Relaxed structures from a DFT study of Pb on Si's site at the 90° Shockley partial in Si (Fd-3m)

They can include metastable forms and reference structures, such as a clean host or a free molecule. Learned potentials proposed many of the starting structures, and made any amorphous part.

The defect in the dipole's cell (PbSi575, charge +2), relaxed in r2SCAN:
576
Lattice="18.8602 -18.9094 0.0129 21.0645 18.9094 -0.0214 0 0 15.3992" pbc="T T T"
Si 19.647 -16.149 0.016
Si 21.838 -15.349 0.019
Si 15.07 -12.986 0.011
Si 21.737 -12.989 0.013
Si 17.294 -12.198 0.015
Si 23.925 -12.161 0.012
Si 17.263 -9.829 0.011
Si 23.899 -9.818 0.008
Si 19.488 -9.05 0.009
Si 19.518 -6.687 0.011
Si 26.128 -6.698 0.001
Si 8.261 -5.878 0.009
Si 15.07 -5.891 0.004
Si 21.745 -5.902 0.007
Si 28.343 -5.931 0.022
Si 28.386 -3.585 0.032
Si 15.168 -3.526 0.004
Si 21.85 -3.54 0.008
Si 3.686 -2.759 0.019
Si 17.44 -2.755 0.004
Si 24.082 -2.755 -0.001
Si 17.738 -0.405 0.013
Si 1.088 0.395 0.027
Si 19.975 0.396 -0.006
Si 20.259 2.748 0.006
Si 7.344 2.79 0.002
Si 13.747 2.893 0.017
Si 29.276 3.435 0.015
Si 22.506 3.542 0.004
Si 15.955 3.603 0.007
Si 29.358 5.837 0.023
Si 16.019 5.939 0.01
Si 22.62 5.903 0.004
Si 18.229 6.707 0.003
Si 24.863 6.678 0.006
Si 24.897 9.046 0.003
Si 11.645 9.061 -0.008
Si 18.253 9.056 0.006
Si 13.853 9.824 0.026
Si 20.462 9.844 -0.001
Si 27.131 9.83 0.013
Si 20.428 12.202 -0.005
Si 27.107 12.207 0.001
Si 16.024 12.942 -0.01
Si 22.638 12.992 -0.005
Si 22.54 15.353 -0.008
Si 18.118 16.115 -0.015
Si 3.351 -0.399 0.08
Si 7.632 0.427 0.072
Si 13.828 12.158 0.059
Si 30.601 -2.848 0.161
Si 13.35 0.611 0.263
Si 31.141 -0.6 0.669
Si 11.137 0.615 1.255
Si 33.356 -0.585 1.662
Si 11.72 -3.423 1.806
Si 10.58 2.865 1.76
Si 16.329 -16.153 1.94
Si 18.532 -15.348 1.943
Si 18.419 -12.988 1.938
Si 25.025 -12.958 1.923
Si 13.919 -12.206 1.937
Si 20.629 -12.2 1.936
Si 13.91 -9.825 1.929
Si 20.594 -9.841 1.933
Si 27.189 -9.818 1.908
Si 29.409 -9.094 1.926
Si 9.43 -9.03 1.942
Si 16.145 -9.04 1.938
Si 22.803 -9.046 1.934
Si 29.403 -6.774 1.934
Si 16.173 -6.668 1.941
Si 22.828 -6.695 1.932
Si 9.435 -6.629 1.93
Si 18.417 -5.899 1.937
Si 25.043 -5.919 1.925
Si 11.688 -5.821 1.869
Si 25.124 -3.57 1.928
Si 4.837 -3.535 1.948
Si 18.52 -3.535 1.941
Si 33.753 -2.882 1.93
Si 14.056 -2.7 1.909
Si 20.769 -2.749 1.93
Si 27.565 -0.465 1.881
Si 21.046 -0.396 1.914
Si 23.315 0.39 1.863
Si 37.712 0.394 1.912
Si 23.617 2.741 1.919
Si 4.082 2.761 1.933
Si 16.968 2.754 1.937
Pb 32.686 3.356 1.915
Si 19.192 3.543 1.933
Si 25.906 3.491 1.915
Si 6.235 3.608 1.905
Si 12.715 3.728 1.921
Si 19.301 5.901 1.93
Si 25.987 5.869 1.922
Si 12.737 6.035 1.932
Si 32.715 6.006 1.918
Si 14.953 6.736 1.935
Si 21.524 6.694 1.928
Si 8.346 6.768 1.863
Si 28.268 9.035 1.938
Si 14.956 9.065 1.947
Si 21.561 9.056 1.928
Si 17.157 9.844 1.93
Si 23.785 9.844 1.926
Si 17.12 12.19 1.928
Si 23.761 12.21 1.924
Si 19.318 12.979 1.923
Si 25.984 13.007 1.926
Si 19.218 15.33 1.915
Si 21.405 16.14 1.915
Si 21.086 18.501 1.923
Si 31.598 -6.007 2.021
Si 27.336 -2.811 1.957
Si 7.061 -2.705 1.956
Si 14.53 -0.373 2.01
Si 4.483 0.413 1.999
Si 16.747 0.399 1.962
Si 30.138 2.577 2.033
Si 28.246 6.635 1.959
Si 31.578 -3.681 2.092
Si 6.793 -0.34 2.107
Si 29.746 0.277 2.32
Si 11.235 -0.342 3.462
Si 34.29 0.303 3.703
Si 9.475 3.682 3.695
Si 26.091 -9.071 3.839
Si 12.777 -9.02 3.849
Si 12.793 -6.623 3.826
Si 24.07 -2.762 3.85
Si 10.66 -2.648 3.754
Si 24.285 -0.406 3.827
Si 36.59 -0.435 3.792
Si 1.107 0.403 3.846
Si 26.501 0.364 3.782
Si 13.687 2.781 3.828
Si 22.52 3.538 3.845
Si 22.632 5.904 3.849
Si 9.451 6.007 3.765
Si 24.877 6.683 3.845
Si 24.914 9.06 3.846
Si 20.42 12.191 3.85
Si 27.15 12.254 3.847
Si 22.628 12.982 3.846
Si 22.522 15.342 3.841
Si 18.121 16.13 3.84
Si 19.653 -16.146 3.869
Si 21.842 -15.344 3.869
Si 15.064 -13.002 3.859
Si 21.733 -12.99 3.861
Si 17.289 -12.21 3.86
Si 23.928 -12.195 3.857
Si 23.889 -9.85 3.856
Si 10.537 -9.833 3.881
Si 17.263 -9.841 3.858
Si 19.488 -9.059 3.858
Si 19.52 -6.696 3.857
Si 26.092 -6.744 3.851
Si 28.308 -6.043 3.855
Si 15.054 -5.865 3.864
Si 21.743 -5.905 3.856
Si 8.323 -5.798 3.865
Si 28.326 -3.737 3.866
Si 34.818 -3.609 3.88
Si 15.127 -3.489 3.871
Si 21.846 -3.548 3.854
Si 8.312 -3.385 3.854
Si 3.662 -2.768 3.864
Si 17.42 -2.742 3.867
Si 3.338 -0.407 3.869
Si 17.723 -0.392 3.923
Si 13.431 0.424 3.902
Si 19.993 0.394 3.872
Si 20.271 2.748 3.855
Si 26.945 2.7 3.897
Si 7.3 2.892 3.856
Si 36.263 3.539 3.859
Si 15.903 3.551 3.857
Si 29.352 5.829 3.913
Si 15.995 5.904 3.86
Si 18.211 6.685 3.853
Si 31.594 6.686 3.877
Si 11.646 6.772 3.852
Si 18.242 9.037 3.851
Si 11.64 9.091 3.859
Si 13.86 9.815 3.878
Si 20.451 9.833 3.852
Si 27.152 9.862 3.856
Si 13.843 12.138 3.91
Si 16.024 12.956 3.861
Si 30.463 -2.876 4.029
Si 34.099 2.642 3.988
Si 29.263 3.427 4.011
Si 7.705 0.602 4.122
Si 29.895 -0.631 4.538
Si 9.909 0.605 5.123
Si 27.683 -0.621 5.528
Si 10.45 2.849 5.627
Si 11.711 -3.431 5.739
Si 33.413 -0.452 5.719
Si 37.712 0.396 5.708
Si 8.359 6.747 5.715
Si 21.111 18.509 5.746
Si 16.338 -16.149 5.801
Si 18.539 -15.353 5.802
Si 18.414 -12.992 5.789
Si 25.023 -12.945 5.796
Si 13.942 -12.202 5.785
Si 20.624 -12.206 5.788
Si 13.914 -9.825 5.77
Si 20.587 -9.848 5.786
Si 27.194 -9.83 5.761
Si 22.796 -9.06 5.78
Si 29.402 -9.068 5.795
Si 9.422 -9.022 5.801
Si 16.149 -9.046 5.781
Si 16.179 -6.678 5.778
Si 22.816 -6.712 5.783
Si 29.396 -6.747 5.803
Si 9.431 -6.629 5.792
Si 31.603 -6.008 5.844
Si 18.422 -5.905 5.781
Si 25.026 -5.946 5.776
Si 11.681 -5.826 5.765
Si 4.822 -3.551 5.781
Si 25.085 -3.61 5.78
Si 18.53 -3.545 5.781
Si 27.294 -2.902 5.771
Si 20.778 -2.753 5.78
Si 33.704 -2.809 5.789
Si 7.032 -2.706 5.771
Si 14.017 -2.694 5.818
Si 21.06 -0.401 5.793
Si 4.322 0.407 5.822
Si 16.587 0.406 5.846
Si 23.295 0.401 5.775
Si 16.955 2.749 5.785
Si 4.084 2.773 5.783
Si 23.583 2.753 5.789
Si 19.188 3.536 5.776
Si 25.846 3.529 5.795
Si 32.868 3.507 5.824
Si 6.244 3.629 5.8
Si 12.662 3.582 5.753
Si 12.705 5.927 5.763
Si 19.299 5.897 5.778
Si 25.971 5.896 5.782
Si 32.787 5.885 5.772
Si 14.918 6.694 5.784
Si 21.526 6.685 5.774
Si 28.228 6.668 5.81
Si 14.939 9.034 5.8
Si 21.561 9.048 5.775
Si 28.258 9.055 5.789
Si 17.148 9.814 5.776
Si 23.786 9.832 5.773
Si 17.124 12.158 5.772
Si 23.756 12.199 5.769
Si 19.313 12.98 5.773
Si 25.977 12.993 5.771
Si 19.22 15.339 5.769
Si 21.411 16.144 5.768
Si 31.575 -3.687 5.9
Si 6.529 -0.373 5.883
Si 14.266 -0.334 5.948
Si 30.636 2.675 5.885
Si 31.23 0.367 6.169
Si 9.815 -0.373 7.309
Si 26.773 0.331 7.541
Si 10.411 -2.68 7.597
Si 24.451 -0.41 7.641
Si 34.518 0.37 7.599
Si 9.472 3.675 7.586
Si 9.443 5.997 7.642
Si 19.659 -16.148 7.725
Si 21.847 -15.347 7.723
Si 15.071 -12.994 7.714
Si 21.739 -12.987 7.713
Si 17.293 -12.201 7.715
Si 23.927 -12.161 7.711
Si 10.548 -9.859 7.715
Si 17.261 -9.833 7.712
Si 23.9 -9.817 7.708
Si 19.486 -9.051 7.71
Si 12.784 -9.049 7.697
Si 26.109 -9.038 7.686
Si 12.813 -6.664 7.675
Si 19.518 -6.688 7.711
Si 26.128 -6.698 7.701
Si 8.259 -5.874 7.714
Si 15.068 -5.896 7.705
Si 21.745 -5.902 7.708
Si 28.342 -5.932 7.723
Si 28.384 -3.587 7.732
Si 34.809 -3.64 7.688
Si 8.186 -3.504 7.7
Si 15.166 -3.529 7.705
Si 21.852 -3.54 7.71
Si 3.687 -2.759 7.72
Si 17.438 -2.757 7.705
Si 24.086 -2.753 7.701
Si 17.736 -0.406 7.714
Si 36.728 -0.41 7.66
Si 1.092 0.396 7.73
Si 19.973 0.396 7.696
Si 20.254 2.748 7.71
Si 27.022 2.693 7.666
Si 34.016 2.706 7.735
Si 7.346 2.79 7.7
Si 13.745 2.893 7.716
Si 29.334 3.432 7.743
Si 22.499 3.542 7.711
Si 36.232 3.549 7.703
Si 15.953 3.603 7.706
Si 29.364 5.83 7.719
Si 16.018 5.939 7.71
Si 22.62 5.902 7.706
Si 31.61 6.647 7.696
Si 11.649 6.738 7.683
Si 18.228 6.707 7.702
Si 24.863 6.679 7.708
Si 24.896 9.047 7.705
Si 11.645 9.06 7.691
Si 18.252 9.055 7.705
Si 13.853 9.823 7.725
Si 20.461 9.845 7.699
Si 27.13 9.83 7.715
Si 20.428 12.203 7.698
Si 27.106 12.206 7.702
Si 16.026 12.934 7.69
Si 22.637 12.992 7.695
Si 22.54 15.354 7.693
Si 18.107 16.132 7.688
Si 3.353 -0.399 7.781
Si 7.633 0.428 7.771
Si 13.828 12.156 7.759
Si 30.597 -2.855 7.858
Si 13.349 0.611 7.963
Si 31.138 -0.609 8.359
Si 11.136 0.616 8.955
Si 33.344 -0.609 9.358
Si 11.72 -3.424 9.506
Si 10.58 2.866 9.46
Si 16.329 -16.144 9.64
Si 18.535 -15.344 9.642
Si 18.423 -12.985 9.637
Si 25.026 -12.958 9.622
Si 13.896 -12.253 9.636
Si 20.632 -12.197 9.635
Si 13.892 -9.86 9.629
Si 20.597 -9.838 9.632
Si 27.189 -9.819 9.607
Si 16.131 -9.061 9.638
Si 29.409 -9.096 9.626
Si 9.432 -9.038 9.642
Si 22.806 -9.041 9.633
Si 29.402 -6.776 9.633
Si 16.165 -6.684 9.641
Si 22.835 -6.689 9.632
Si 9.436 -6.633 9.63
Si 18.411 -5.907 9.636
Si 25.051 -5.909 9.625
Si 11.687 -5.822 9.569
Si 25.141 -3.555 9.629
Si 4.838 -3.535 9.648
Si 18.517 -3.541 9.641
Si 33.749 -2.899 9.627
Si 20.767 -2.752 9.63
Si 14.055 -2.701 9.608
Si 21.045 -0.399 9.614
Si 27.613 -0.428 9.584
Si 23.315 0.389 9.563
Si 37.713 0.403 9.612
Si 23.621 2.74 9.618
Si 4.092 2.762 9.633
Si 16.962 2.754 9.637
Si 32.731 3.39 9.627
Si 19.185 3.544 9.633
Si 25.915 3.49 9.614
Si 6.243 3.609 9.604
Si 12.715 3.728 9.621
Si 32.72 5.805 9.619
Si 19.299 5.901 9.63
Si 25.991 5.868 9.621
Si 12.736 6.035 9.632
Si 14.952 6.736 9.635
Si 21.523 6.694 9.628
Si 8.347 6.768 9.563
Si 28.269 9.03 9.637
Si 14.956 9.064 9.647
Si 21.56 9.056 9.627
Si 17.158 9.841 9.629
Si 23.783 9.845 9.626
Si 17.122 12.185 9.627
Si 23.76 12.211 9.623
Si 19.315 12.986 9.622
Si 25.983 13.008 9.626
Si 19.211 15.34 9.614
Si 21.402 16.142 9.615
Si 21.084 18.503 9.623
Si 31.596 -6.011 9.72
Si 27.358 -2.785 9.658
Si 7.06 -2.701 9.655
Si 14.528 -0.374 9.71
Si 4.487 0.414 9.699
Si 16.744 0.399 9.662
Si 30.382 2.647 9.73
Si 28.253 6.629 9.659
Si 31.572 -3.686 9.791
Si 6.795 -0.338 9.806
Si 29.811 0.339 10.023
Si 11.235 -0.342 11.161
Si 34.253 0.336 11.372
Si 9.476 3.682 11.396
Si 26.093 -9.069 11.539
Si 12.775 -9.028 11.545
Si 12.792 -6.629 11.523
Si 24.074 -2.759 11.548
Si 10.66 -2.647 11.453
Si 24.294 -0.403 11.522
Si 36.568 -0.416 11.483
Si 1.112 0.404 11.543
Si 26.512 0.37 11.474
Si 33.986 2.706 11.502
Si 13.685 2.781 11.528
Si 22.514 3.538 11.538
Si 36.217 3.533 11.532
Si 22.631 5.904 11.547
Si 9.451 6.006 11.466
Si 24.877 6.684 11.541
Si 24.913 9.061 11.544
Si 20.419 12.192 11.546
Si 27.15 12.254 11.545
Si 22.627 12.983 11.545
Si 22.523 15.342 11.539
Si 18.11 16.144 11.537
Si 19.666 -16.144 11.559
Si 21.852 -15.341 11.564
Si 15.065 -13.008 11.555
Si 21.735 -12.988 11.561
Si 17.289 -12.212 11.559
Si 23.93 -12.193 11.557
Si 10.546 -9.865 11.562
Si 17.261 -9.845 11.557
Si 23.891 -9.848 11.555
Si 19.486 -9.059 11.556
Si 19.52 -6.697 11.556
Si 26.094 -6.74 11.55
Si 28.31 -6.039 11.554
Si 15.052 -5.87 11.562
Si 21.744 -5.904 11.555
Si 8.322 -5.794 11.558
Si 28.33 -3.732 11.564
Si 34.818 -3.618 11.575
Si 15.126 -3.492 11.569
Si 21.849 -3.547 11.552
Si 8.312 -3.383 11.551
Si 3.662 -2.768 11.563
Si 17.417 -2.744 11.566
Si 3.341 -0.407 11.567
Si 17.721 -0.393 11.622
Si 13.43 0.425 11.602
Si 19.99 0.394 11.57
Si 20.267 2.748 11.551
Si 26.984 2.699 11.576
Si 7.302 2.893 11.558
Si 15.9 3.551 11.557
Si 29.357 5.823 11.616
Si 15.995 5.904 11.56
Si 31.608 6.638 11.554
Si 18.21 6.685 11.553
Si 11.646 6.771 11.553
Si 18.241 9.037 11.552
Si 11.64 9.09 11.559
Si 13.859 9.814 11.578
Si 20.45 9.833 11.551
Si 27.151 9.861 11.552
Si 13.842 12.138 11.61
Si 16.025 12.949 11.56
Si 30.465 -2.869 11.727
Si 29.324 3.423 11.681
Si 7.706 0.603 11.822
Si 29.907 -0.617 12.233
Si 9.909 0.605 12.823
Si 27.69 -0.615 13.222
Si 10.45 2.849 13.329
Si 11.71 -3.431 13.437
Si 33.409 -0.457 13.394
Si 37.712 0.394 13.398
Si 32.869 3.508 13.442
Si 8.359 6.747 13.415
Si 21.111 18.508 13.438
Si 16.339 -16.15 13.467
Si 18.541 -15.352 13.478
Si 18.415 -12.992 13.487
Si 25.023 -12.945 13.496
Si 13.942 -12.201 13.479
Si 20.625 -12.205 13.487
Si 13.914 -9.824 13.468
Si 20.588 -9.847 13.484
Si 27.194 -9.83 13.46
Si 22.797 -9.059 13.478
Si 29.402 -9.068 13.494
Si 9.422 -9.022 13.475
Si 16.149 -9.046 13.48
Si 16.179 -6.677 13.477
Si 22.817 -6.71 13.481
Si 29.396 -6.747 13.502
Si 9.431 -6.629 13.478
Si 31.602 -6.006 13.544
Si 18.422 -5.905 13.479
Si 25.028 -5.943 13.475
Si 11.681 -5.826 13.46
Si 4.822 -3.551 13.479
Si 25.088 -3.607 13.478
Si 18.53 -3.545 13.479
Si 27.298 -2.898 13.469
Si 20.778 -2.752 13.477
Si 33.702 -2.812 13.476
Si 7.032 -2.706 13.469
Si 14.017 -2.694 13.517
Si 21.06 -0.401 13.488
Si 4.322 0.407 13.521
Si 16.587 0.405 13.545
Si 23.296 0.401 13.468
Si 16.955 2.748 13.484
Si 4.084 2.773 13.482
Si 23.584 2.753 13.472
Si 19.188 3.536 13.475
Si 25.848 3.529 13.464
Si 6.244 3.629 13.5
Si 12.661 3.582 13.455
Si 12.705 5.927 13.464
Si 19.299 5.897 13.477
Si 25.971 5.895 13.477
Si 32.787 5.887 13.474
Si 14.918 6.694 13.485
Si 21.526 6.685 13.472
Si 28.228 6.668 13.508
Si 14.939 9.034 13.5
Si 21.561 9.048 13.473
Si 28.258 9.055 13.484
Si 17.148 9.814 13.477
Si 23.786 9.832 13.471
Si 17.123 12.158 13.474
Si 23.756 12.199 13.468
Si 19.313 12.98 13.468
Si 25.977 12.993 13.469
Si 19.221 15.337 13.459
Si 21.411 16.143 13.464
Si 31.573 -3.684 13.6
Si 6.529 -0.373 13.583
Si 14.266 -0.334 13.647
Si 30.639 2.676 13.591
Si 31.234 0.369 13.878
Si 9.815 -0.374 15.009
Si 26.762 0.328 15.233
Si 34.135 2.642 15.242
Si 10.411 -2.68 15.296
Si 24.444 -0.411 15.336
Si 34.548 0.318 15.263
Si 26.985 2.695 15.345
Si 9.47 3.674 15.287
Si 9.443 5.997 15.342
Si 10.538 -9.826 15.396
Si 12.785 -9.041 15.393
Si 26.108 -9.038 15.385
Si 12.814 -6.659 15.372
Si 34.808 -3.63 15.385
Si 8.186 -3.507 15.397
Si 36.752 -0.435 15.351
Si 36.283 3.557 15.376
Si 11.649 6.739 15.383
Si 31.594 6.696 15.372
